Relaxed structures from a DFT study of RuCp2 adsorbed on θ-TaN(0001), with a full layer of NH in the places of the next N

They can include metastable forms and reference structures, such as a clean host or a free molecule. Learned potentials proposed many of the starting structures, and made any amorphous part.

A slab (C10H22N48RuTa48), relaxed in r2SCAN+rVV10 with the first 36 atoms held:
129
Lattice="10.1499 0 0 -5.0749 8.79 0 0 0 32" pbc="T T F"
Ta 0 0 5
Ta 5.075 0 5
Ta 2.537 1.465 5
Ta 7.612 1.465 5
Ta 0 2.93 5
Ta 5.075 2.93 5
Ta -2.537 4.395 5
Ta 2.537 4.395 5
Ta 0 5.86 5
Ta 5.075 5.86 5
Ta -2.537 7.325 5
Ta 2.537 7.325 5
N 3.383 0 6.44
N 8.458 0 6.44
N 0.846 1.465 6.44
N 5.921 1.465 6.44
N -1.692 2.93 6.44
N 3.383 2.93 6.44
N 0.846 4.395 6.44
N 5.921 4.395 6.44
N -1.692 5.86 6.44
N 3.383 5.86 6.44
N -4.229 7.325 6.44
N 0.846 7.325 6.44
Ta 0 0 7.88
Ta 5.075 0 7.88
Ta 2.537 1.465 7.88
Ta 7.612 1.465 7.88
Ta 0 2.93 7.88
Ta 5.075 2.93 7.88
Ta -2.537 4.395 7.88
Ta 2.537 4.395 7.88
Ta 0 5.86 7.88
Ta 5.075 5.86 7.88
Ta -2.537 7.325 7.88
Ta 2.537 7.325 7.88
N 3.383 -0.001 9.313
N 8.458 0 9.312
N 0.846 1.465 9.313
N 5.92 1.464 9.313
N -1.692 2.929 9.313
N 3.383 2.93 9.313
N 0.845 4.394 9.313
N 5.921 4.394 9.313
N -1.692 5.859 9.313
N 3.382 5.859 9.312
N -4.229 7.325 9.312
N 0.845 7.324 9.313
Ta -0.001 0 10.768
Ta 2.538 1.464 10.77
Ta 7.611 1.464 10.771
Ta -0.001 2.928 10.771
Ta 5.075 2.928 10.771
Ta 2.536 4.393 10.77
Ta 7.611 4.393 10.771
Ta -0.002 5.857 10.77
Ta 5.074 5.859 10.768
Ta -2.538 7.324 10.77
Ta 2.535 7.324 10.768
Ta -0.001 8.789 10.771
N 0.847 1.465 12.175
N 5.921 1.464 12.178
N 3.384 2.93 12.176
N 8.457 2.929 12.179
N 0.845 4.392 12.176
N 5.919 4.395 12.175
N -1.694 5.859 12.175
N 3.381 5.86 12.172
N -4.23 7.326 12.172
N 0.843 7.323 12.175
N -1.691 8.788 12.175
N 3.383 8.787 12.174
Ta 0.002 0.003 13.633
Ta 2.542 1.463 13.635
Ta 7.612 1.462 13.64
Ta -0.001 2.927 13.644
Ta 5.076 2.928 13.643
Ta 2.536 4.394 13.638
Ta 7.611 4.391 13.643
Ta -0.005 5.853 13.635
Ta 5.071 5.862 13.629
Ta -2.54 7.324 13.638
Ta 2.531 7.322 13.633
Ta -0.001 8.788 13.643
N 3.382 0 14.874
N 0.853 1.464 14.873
N 5.923 1.465 14.877
N -1.692 2.929 14.877
N 3.38 2.934 14.874
N 0.848 4.397 14.874
N 5.916 4.406 14.863
N -1.692 5.865 14.874
N 3.385 5.863 14.868
N 0.844 7.319 14.872
N 5.919 7.326 14.868
N 3.389 8.78 14.859
H 3.383 0.007 15.886
H 0.902 1.457 15.883
H 5.955 1.483 15.889
H 3.338 2.945 15.885
H 8.431 2.92 15.89
H 0.851 4.406 15.886
H 5.878 4.482 15.868
H -1.669 5.912 15.885
H 3.396 5.873 15.881
H 0.836 7.281 15.883
H 5.914 7.327 15.881
H 3.433 8.718 15.864
H 9.275 1.305 17.245
H 5.131 3.065 17.225
H 7.455 4.433 17.245
H 1.874 8.729 17.254
C 7.496 0.263 18.127
C 8.73 0.989 18.123
C 5.67 3.385 18.106
C 6.903 4.111 18.117
Ru 7.196 2.189 19.096
C 7.117 0.048 19.488
C 9.109 1.22 19.481
C 5.28 3.159 19.462
C 7.272 4.332 19.479
H -0.155 1.739 19.811
H 4.392 2.64 19.788
H -1.998 4.856 19.82
H 1.159 8.317 19.824
C 8.112 0.64 20.323
C 6.271 3.743 20.31
H 8.114 0.643 21.402
H 6.261 3.744 21.389

A slab (C10H22N48RuTa48), relaxed in r2SCAN+rVV10 with the first 36 atoms held:
129
Lattice="10.1499 0 0 -5.0749 8.79 0 0 0 32" pbc="T T F"
Ta 0 0 5
Ta 5.075 0 5
Ta 2.537 1.465 5
Ta 7.612 1.465 5
Ta 0 2.93 5
Ta 5.075 2.93 5
Ta -2.537 4.395 5
Ta 2.537 4.395 5
Ta 0 5.86 5
Ta 5.075 5.86 5
Ta -2.537 7.325 5
Ta 2.537 7.325 5
N 3.383 0 6.44
N 8.458 0 6.44
N 0.846 1.465 6.44
N 5.921 1.465 6.44
N -1.692 2.93 6.44
N 3.383 2.93 6.44
N 0.846 4.395 6.44
N 5.921 4.395 6.44
N -1.692 5.86 6.44
N 3.383 5.86 6.44
N -4.229 7.325 6.44
N 0.846 7.325 6.44
Ta 0 0 7.88
Ta 5.075 0 7.88
Ta 2.537 1.465 7.88
Ta 7.612 1.465 7.88
Ta 0 2.93 7.88
Ta 5.075 2.93 7.88
Ta -2.537 4.395 7.88
Ta 2.537 4.395 7.88
Ta 0 5.86 7.88
Ta 5.075 5.86 7.88
Ta -2.537 7.325 7.88
Ta 2.537 7.325 7.88
N 3.383 0 9.313
N 0.845 1.465 9.313
N 5.92 1.464 9.313
N -1.692 2.929 9.313
N 3.383 2.93 9.313
N 0.845 4.395 9.313
N 5.92 4.394 9.312
N -1.692 5.86 9.313
N 3.382 5.86 9.313
N -4.229 7.325 9.312
N 0.846 7.325 9.314
N 3.383 8.789 9.313
Ta 2.537 1.465 10.77
Ta 7.611 1.462 10.77
Ta -0.001 2.929 10.771
Ta 5.074 2.928 10.77
Ta 2.536 4.395 10.771
Ta 7.612 4.393 10.768
Ta -0.001 5.859 10.771
Ta 5.074 5.859 10.768
Ta -2.537 7.324 10.769
Ta 2.536 7.323 10.772
Ta -0.001 8.788 10.772
Ta 5.074 8.789 10.77
N 3.383 0.002 12.175
N 0.844 1.465 12.175
N 5.919 1.463 12.176
N 3.383 2.932 12.175
N 8.457 2.927 12.174
N 0.844 4.395 12.178
N 5.921 4.393 12.172
N -1.694 5.859 12.174
N 3.384 5.859 12.176
N -4.227 7.325 12.173
N 0.845 7.324 12.179
N 3.384 8.788 12.176
Ta 2.534 1.469 13.634
Ta 7.608 1.458 13.636
Ta -0.002 2.928 13.642
Ta 5.074 2.929 13.638
Ta 2.534 4.395 13.642
Ta 7.612 4.388 13.632
Ta -0.003 5.859 13.64
Ta 5.078 5.859 13.629
Ta -2.535 7.327 13.635
Ta 2.536 7.323 13.644
Ta -5.074 8.787 13.637
Ta -0.001 8.787 13.644
N 3.379 0.008 14.873
N 8.464 0.004 14.875
N 0.846 1.465 14.873
N 5.921 1.468 14.874
N 3.387 2.931 14.874
N 8.455 2.927 14.872
N 0.844 4.397 14.877
N 5.922 4.398 14.868
N -1.702 5.857 14.86
N 3.395 5.859 14.864
N -4.226 7.325 14.869
N 0.845 7.324 14.877
H 3.338 0.064 15.882
H 8.504 0.058 15.884
H 0.851 1.47 15.885
H 5.927 1.476 15.886
H 3.408 2.911 15.885
H 8.436 2.914 15.884
H 0.842 4.432 15.889
H 5.926 4.412 15.88
H -1.774 5.848 15.866
H 3.479 5.85 15.87
H -4.224 7.322 15.881
H 0.847 7.296 15.889
H -0.981 7.303 17.113
H 2.64 7.289 17.114
H -1.008 4.623 17.413
H 2.607 4.606 17.373
C 2.636 6.745 18.047
C -0.983 6.773 18.054
C 2.618 5.32 18.184
C -0.998 5.35 18.213
Ru 0.823 6.149 19.097
C 2.647 7.312 19.358
C -0.969 7.361 19.356
C 2.617 5.012 19.579
C -0.994 5.063 19.612
H -0.958 8.418 19.572
H 2.664 8.366 19.591
H 2.609 4.022 20.01
H -1.006 4.081 20.058
C 2.634 6.243 20.305
C -0.974 6.305 20.318
H 2.641 6.345 21.379
H -0.97 6.424 21.39

A slab (C10H22N48RuTa48), relaxed in r2SCAN+rVV10 with the first 36 atoms held:
129
Lattice="10.1499 0 0 -5.0749 8.79 0 0 0 32" pbc="T T F"
Ta 0 0 5
Ta 5.075 0 5
Ta 2.537 1.465 5
Ta 7.612 1.465 5
Ta 0 2.93 5
Ta 5.075 2.93 5
Ta -2.537 4.395 5
Ta 2.537 4.395 5
Ta 0 5.86 5
Ta 5.075 5.86 5
Ta -2.537 7.325 5
Ta 2.537 7.325 5
N 3.383 0 6.44
N 8.458 0 6.44
N 0.846 1.465 6.44
N 5.921 1.465 6.44
N -1.692 2.93 6.44
N 3.383 2.93 6.44
N 0.846 4.395 6.44
N 5.921 4.395 6.44
N -1.692 5.86 6.44
N 3.383 5.86 6.44
N -4.229 7.325 6.44
N 0.846 7.325 6.44
Ta 0 0 7.88
Ta 5.075 0 7.88
Ta 2.537 1.465 7.88
Ta 7.612 1.465 7.88
Ta 0 2.93 7.88
Ta 5.075 2.93 7.88
Ta -2.537 4.395 7.88
Ta 2.537 4.395 7.88
Ta 0 5.86 7.88
Ta 5.075 5.86 7.88
Ta -2.537 7.325 7.88
Ta 2.537 7.325 7.88
N 0.845 1.464 9.313
N 5.92 1.464 9.312
N -1.692 2.93 9.312
N 3.382 2.929 9.313
N 0.846 4.394 9.313
N 5.92 4.395 9.312
N -1.691 5.86 9.313
N 3.383 5.859 9.313
N -4.229 7.324 9.313
N 0.846 7.325 9.313
N -1.692 8.789 9.313
N 3.383 8.789 9.313
Ta 2.535 1.463 10.77
Ta 7.611 1.464 10.768
Ta -0.001 2.928 10.77
Ta 5.073 2.929 10.769
Ta 2.537 4.394 10.772
Ta 7.612 4.395 10.768
Ta 0 5.859 10.77
Ta 5.073 5.859 10.771
Ta -2.539 7.323 10.771
Ta 2.537 7.323 10.771
Ta -0.001 8.788 10.77
Ta 5.073 8.788 10.771
N 8.457 0 12.176
N 0.843 1.463 12.175
N 5.918 1.465 12.172
N -1.692 2.93 12.172
N 3.38 2.928 12.175
N 0.847 4.393 12.176
N 5.921 4.393 12.174
N -1.69 5.86 12.174
N 3.383 5.859 12.179
N 0.846 7.325 12.176
N 5.92 7.323 12.178
N -1.693 8.787 12.175
Ta 5.073 0 13.637
Ta 2.532 1.458 13.634
Ta 7.608 1.467 13.629
Ta -0.002 2.928 13.638
Ta 5.068 2.929 13.634
Ta -2.535 4.397 13.632
Ta 2.537 4.393 13.644
Ta 0.004 5.858 13.636
Ta 5.074 5.856 13.64
Ta -2.539 7.322 13.643
Ta 2.537 7.323 13.644
Ta 5.073 8.785 13.642
N 3.385 0.001 14.873
N 8.455 0.011 14.864
N 0.845 1.468 14.874
N 5.921 1.468 14.869
N 3.381 2.923 14.872
N 8.456 2.931 14.868
N 0.844 4.395 14.874
N 5.929 4.387 14.86
N -1.687 5.86 14.872
N 3.385 5.861 14.877
N -4.229 7.324 14.877
N 0.841 7.329 14.874
H 3.388 0.01 15.885
H 8.427 0.094 15.869
H 0.862 1.504 15.885
H 5.933 1.477 15.881
H 3.365 2.87 15.882
H 8.452 2.932 15.881
H 5.982 4.332 15.865
H 0.845 4.402 15.887
H -1.653 5.855 15.884
H 3.417 5.882 15.889
H 0.785 7.34 15.885
H 5.9 7.312 15.89
H 4.335 4.305 17.134
H 2.529 7.444 17.128
H 6.668 5.635 17.385
H 4.866 8.77 17.351
C 4.808 4.58 18.065
C 3.012 7.721 18.054
C 6.046 5.286 18.198
C 4.253 8.425 18.172
Ru 4.452 6.464 19.096
C 4.314 4.308 19.378
C 2.531 7.453 19.372
H 3.4 3.786 19.614
C 6.314 5.448 19.592
H 1.615 6.938 19.619
C 4.534 8.59 19.563
H 0.323 0.295 19.98
H -2.974 5.937 20.019
C 5.243 4.845 20.321
C 3.471 7.989 20.304
H 5.155 4.799 21.395
H 3.39 7.951 21.379

A slab (C10H22N48RuTa48), relaxed in r2SCAN+rVV10 with the first 36 atoms held:
129
Lattice="10.1499 0 0 -5.0749 8.79 0 0 0 32" pbc="T T F"
Ta 0 0 5
Ta 5.075 0 5
Ta 2.537 1.465 5
Ta 7.612 1.465 5
Ta 0 2.93 5
Ta 5.075 2.93 5
Ta -2.537 4.395 5
Ta 2.537 4.395 5
Ta 0 5.86 5
Ta 5.075 5.86 5
Ta -2.537 7.325 5
Ta 2.537 7.325 5
N 3.383 0 6.44
N 8.458 0 6.44
N 0.846 1.465 6.44
N 5.921 1.465 6.44
N -1.692 2.93 6.44
N 3.383 2.93 6.44
N 0.846 4.395 6.44
N 5.921 4.395 6.44
N -1.692 5.86 6.44
N 3.383 5.86 6.44
N -4.229 7.325 6.44
N 0.846 7.325 6.44
Ta 0 0 7.88
Ta 5.075 0 7.88
Ta 2.537 1.465 7.88
Ta 7.612 1.465 7.88
Ta 0 2.93 7.88
Ta 5.075 2.93 7.88
Ta -2.537 4.395 7.88
Ta 2.537 4.395 7.88
Ta 0 5.86 7.88
Ta 5.075 5.86 7.88
Ta -2.537 7.325 7.88
Ta 2.537 7.325 7.88
N 0.845 1.464 9.312
N 5.92 1.464 9.313
N 3.383 2.93 9.312
N 8.457 2.929 9.313
N 0.845 4.395 9.313
N 5.921 4.394 9.313
N -1.692 5.86 9.314
N 3.383 5.86 9.313
N -4.229 7.325 9.313
N 0.845 7.324 9.313
N -1.692 8.789 9.313
N 3.383 8.789 9.313
Ta 2.536 1.464 10.768
Ta 7.61 1.463 10.77
Ta -0.002 2.929 10.769
Ta 5.074 2.928 10.77
Ta 2.537 4.395 10.768
Ta 7.612 4.394 10.772
Ta -0.001 5.859 10.771
Ta 5.075 5.859 10.77
Ta -2.538 7.323 10.771
Ta 2.536 7.323 10.771
Ta -0.001 8.788 10.771
Ta 5.074 8.788 10.77
N 3.382 0 12.176
N 0.843 1.465 12.172
N 5.918 1.463 12.175
N 3.383 2.93 12.172
N 8.455 2.928 12.175
N 0.846 4.393 12.174
N 5.922 4.393 12.176
N -1.692 5.86 12.179
N 3.385 5.86 12.174
N -4.229 7.325 12.176
N 0.845 7.323 12.178
N 3.382 8.787 12.175
Ta 10.148 0 13.637
Ta 2.533 1.467 13.629
Ta 7.607 1.458 13.634
Ta -0.007 2.929 13.634
Ta 5.073 2.928 13.638
Ta 2.54 4.397 13.632
Ta 7.612 4.393 13.644
Ta -0.001 5.856 13.64
Ta 5.079 5.858 13.636
Ta -2.538 7.323 13.644
Ta 2.536 7.322 13.642
Ta -0.002 8.785 13.642
N 3.38 0.012 14.864
N 8.46 0.001 14.873
N 0.847 1.468 14.869
N 5.92 1.468 14.874
N 3.381 2.931 14.868
N 8.456 2.923 14.873
N 0.854 4.387 14.86
N 5.919 4.395 14.874
N -1.69 5.861 14.877
N 3.388 5.86 14.872
N 0.846 7.323 14.877
N 5.916 7.329 14.874
H 8.463 0.01 15.885
H 3.352 0.095 15.868
H 0.858 1.477 15.881
H 5.937 1.506 15.885
H 3.377 2.932 15.881
H 8.441 2.87 15.883
H 0.907 4.333 15.865
H 5.919 4.402 15.887
H -1.659 5.885 15.889
H 3.422 5.856 15.884
H 0.827 7.308 15.89
H 5.862 7.34 15.885
H -0.742 4.315 17.133
H -2.54 7.459 17.143
H -0.187 8.762 17.333
H 1.604 5.62 17.394
C -0.269 4.585 18.066
C -2.045 7.737 18.062
C 0.977 5.277 18.204
C -0.795 8.429 18.163
Ru -0.607 6.472 19.098
C -0.77 4.317 19.377
C -2.515 7.484 19.386
C -0.498 8.6 19.549
H -1.691 3.805 19.61
C 1.241 5.435 19.599
H -3.434 6.981 19.646
H 5.45 0.298 19.954
H 2.107 5.914 20.03
C 0.162 4.843 20.323
C -1.56 8.015 20.305
H 0.069 4.797 21.397
H -1.63 7.985 21.381

A slab (C10H22N48RuTa48), relaxed in rev-vdW-DF2 with the first 36 atoms held:
129
Lattice="10.1844 0 0 -5.0922 8.8199 0 0 0 32.1088" pbc="T T F"
Ta 0 0 5.017
Ta 5.092 0 5.017
Ta 2.546 1.47 5.017
Ta 7.638 1.47 5.017
Ta 0 2.94 5.017
Ta 5.092 2.94 5.017
Ta -2.546 4.41 5.017
Ta 2.546 4.41 5.017
Ta 0 5.88 5.017
Ta 5.092 5.88 5.017
Ta -2.546 7.35 5.017
Ta 2.546 7.35 5.017
N 3.394 0 6.462
N 8.487 0 6.462
N 0.849 1.47 6.462
N 5.941 1.47 6.462
N -1.698 2.94 6.462
N 3.395 2.94 6.462
N 0.849 4.41 6.462
N 5.941 4.41 6.462
N -1.698 5.88 6.462
N 3.394 5.88 6.462
N -4.243 7.35 6.462
N 0.849 7.35 6.462
Ta 0 0 7.907
Ta 5.092 0 7.907
Ta 2.546 1.47 7.907
Ta 7.638 1.47 7.907
Ta 0 2.94 7.907
Ta 5.092 2.94 7.907
Ta -2.546 4.41 7.907
Ta 2.546 4.41 7.907
Ta 0 5.88 7.907
Ta 5.092 5.88 7.907
Ta -2.546 7.35 7.907
Ta 2.546 7.35 7.907
N 3.395 0 9.345
N 8.486 0 9.344
N 0.849 1.47 9.345
N 5.941 1.47 9.345
N -1.698 2.94 9.345
N 3.395 2.94 9.345
N 0.848 4.409 9.345
N 5.941 4.409 9.345
N -1.698 5.88 9.345
N 3.394 5.88 9.344
N 0.848 7.35 9.345
N -4.243 7.35 9.344
Ta -0.001 0 10.805
Ta 5.091 -0.001 10.808
Ta 2.546 1.469 10.806
Ta 7.637 1.469 10.807
Ta -0.001 2.939 10.807
Ta 5.092 2.939 10.807
Ta 2.545 4.409 10.806
Ta 7.637 4.408 10.807
Ta -0.002 5.878 10.806
Ta 5.091 5.879 10.805
Ta -2.547 7.349 10.806
Ta 2.544 7.349 10.805
N 0.85 1.471 12.215
N 5.941 1.47 12.219
N 3.395 2.941 12.216
N 8.486 2.94 12.218
N 0.847 4.408 12.216
N 5.939 4.41 12.216
N -1.7 5.879 12.215
N 3.393 5.881 12.213
N 0.846 7.349 12.216
N -4.244 7.351 12.213
N -1.696 8.819 12.216
N 3.395 8.819 12.215
Ta 0.002 0.001 13.677
Ta 2.549 1.469 13.681
Ta 7.638 1.468 13.684
Ta -0.001 2.938 13.687
Ta 5.091 2.939 13.688
Ta 2.544 4.41 13.681
Ta 7.636 4.408 13.684
Ta -0.004 5.875 13.679
Ta 5.088 5.882 13.675
Ta -2.548 7.349 13.683
Ta 2.541 7.349 13.679
Ta -0.001 8.819 13.687
N 3.394 0 14.925
N 0.853 1.47 14.924
N 5.943 1.47 14.927
N -1.699 2.942 14.927
N 3.389 2.943 14.925
N 0.849 4.412 14.925
N 5.938 4.42 14.915
N -1.698 5.883 14.924
N 3.395 5.882 14.921
N 0.846 7.345 14.923
N -4.245 7.351 14.92
N 3.401 8.814 14.913
H 3.394 0.006 15.947
H 0.883 1.464 15.945
H 5.972 1.481 15.949
H 8.46 2.95 15.948
H 3.34 2.954 15.945
H 0.853 4.421 15.947
H 5.916 4.484 15.931
H -1.682 5.909 15.946
H 3.405 5.889 15.943
H 0.833 7.306 15.944
H 5.934 7.354 15.942
H 3.444 8.768 15.929
H 5.061 3.017 17.246
H 1.825 8.7 17.335
H 9.191 1.358 17.45
H 7.326 4.479 17.573
C 7.418 0.211 18.242
C 5.508 3.297 18.198
C 8.621 0.994 18.303
C 6.706 4.072 18.37
Ru 6.997 2.098 19.257
C 5.005 2.966 19.5
C 1.908 8.758 19.587
C 8.943 1.203 19.684
H 4.106 2.391 19.709
C 6.939 4.219 19.778
H 1.035 8.18 19.878
H -0.383 1.753 20.063
H -2.421 4.761 20.235
C 7.942 0.552 20.478
C 5.89 3.534 20.476
H 7.911 0.522 21.564
H 5.779 3.467 21.555

A slab (C10H22N48RuTa48), relaxed in vdW-DF2 with the first 36 atoms held:
129
Lattice="10.427 0 0 -5.2135 9.03 0 0 0 32.8736" pbc="T T F"
Ta 0 0 5.136
Ta 5.214 0 5.136
Ta 2.606 1.505 5.136
Ta 7.82 1.505 5.136
Ta 0 3.01 5.136
Ta 5.214 3.01 5.136
Ta -2.606 4.515 5.136
Ta 2.606 4.515 5.136
Ta 0 6.02 5.136
Ta 5.213 6.02 5.136
Ta -2.606 7.525 5.136
Ta 2.606 7.525 5.136
N 3.475 0 6.616
N 8.689 0 6.616
N 0.869 1.505 6.616
N 6.083 1.505 6.616
N -1.738 3.01 6.616
N 3.475 3.01 6.616
N 0.869 4.515 6.616
N 6.083 4.515 6.616
N -1.738 6.02 6.616
N 3.475 6.02 6.616
N -4.345 7.525 6.616
N 0.869 7.525 6.616
Ta 0 0 8.095
Ta 5.214 0 8.095
Ta 2.606 1.505 8.095
Ta 7.82 1.505 8.095
Ta 0 3.01 8.095
Ta 5.214 3.01 8.095
Ta -2.606 4.515 8.095
Ta 2.606 4.515 8.095
Ta 0 6.02 8.095
Ta 5.213 6.02 8.095
Ta -2.606 7.525 8.095
Ta 2.606 7.525 8.095
N 3.475 0 9.566
N 8.688 0 9.566
N 0.869 1.505 9.566
N 6.082 1.505 9.566
N -1.738 3.01 9.566
N 3.475 3.01 9.566
N 0.868 4.514 9.566
N 6.082 4.515 9.566
N -1.738 6.02 9.566
N 3.474 6.02 9.566
N -4.345 7.525 9.565
N 0.868 7.525 9.566
Ta -0.001 0 11.063
Ta 5.213 0 11.066
Ta 2.606 1.505 11.065
Ta 7.819 1.504 11.066
Ta -0.001 3.009 11.066
Ta 5.213 3.01 11.065
Ta 2.605 4.514 11.065
Ta 7.819 4.514 11.065
Ta -0.002 6.019 11.065
Ta 5.212 6.02 11.063
Ta -2.607 7.524 11.065
Ta 2.605 7.525 11.064
N 3.476 -0.001 12.508
N 8.689 -0.001 12.506
N 0.869 1.506 12.506
N 6.081 1.506 12.509
N 3.475 3.011 12.507
N 8.688 3.009 12.508
N 0.868 4.514 12.506
N 6.081 4.516 12.505
N -1.74 6.019 12.506
N 3.473 6.021 12.505
N -4.345 7.526 12.504
N 0.867 7.524 12.507
Ta 0.002 0.002 14.006
Ta 5.213 0 14.016
Ta 2.609 1.504 14.009
Ta 7.818 1.504 14.013
Ta -0.002 3.009 14.014
Ta 5.212 3.01 14.012
Ta 2.605 4.516 14.01
Ta 7.819 4.512 14.01
Ta -0.004 6.016 14.008
Ta 5.209 6.023 14.002
Ta -2.608 7.525 14.011
Ta 2.601 7.526 14.008
N 6.081 4.526 15.249
N 3.474 0.001 15.264
N 0.871 1.506 15.262
N 6.081 1.51 15.264
N -1.739 3.011 15.265
N 3.471 3.014 15.262
N 0.869 4.517 15.262
N -1.74 6.023 15.262
N 3.476 6.023 15.258
N -4.346 7.526 15.258
N 0.866 7.52 15.262
N 3.483 9.026 15.253
H 3.472 0.005 16.281
H 0.884 1.503 16.279
H 6.087 1.537 16.28
H 3.434 3.014 16.278
H 8.678 3.012 16.282
H 0.872 4.522 16.279
H 6.072 4.582 16.261
H -1.729 6.038 16.279
H 3.484 6.03 16.276
H 0.858 7.484 16.278
H 6.076 7.526 16.275
H 3.519 8.993 16.265
H 1.751 8.996 17.64
H 5.105 3.296 17.679
H 7.48 4.561 18.011
H 9.319 1.232 18.068
C 7.387 0.21 18.602
C 5.572 3.535 18.622
C 8.638 0.881 18.829
C 6.833 4.205 18.798
Ru 6.983 2.143 19.686
C 5.035 3.251 19.923
C 1.595 8.935 19.88
H 0.662 8.42 20.045
H 4.094 2.766 20.126
C 8.831 0.988 20.249
C 7.072 4.332 20.208
H -0.744 1.43 20.741
H -2.498 4.802 20.665
C 7.7 0.386 20.898
C 5.963 3.742 20.903
H 7.555 0.296 21.962
H 5.84 3.691 21.973
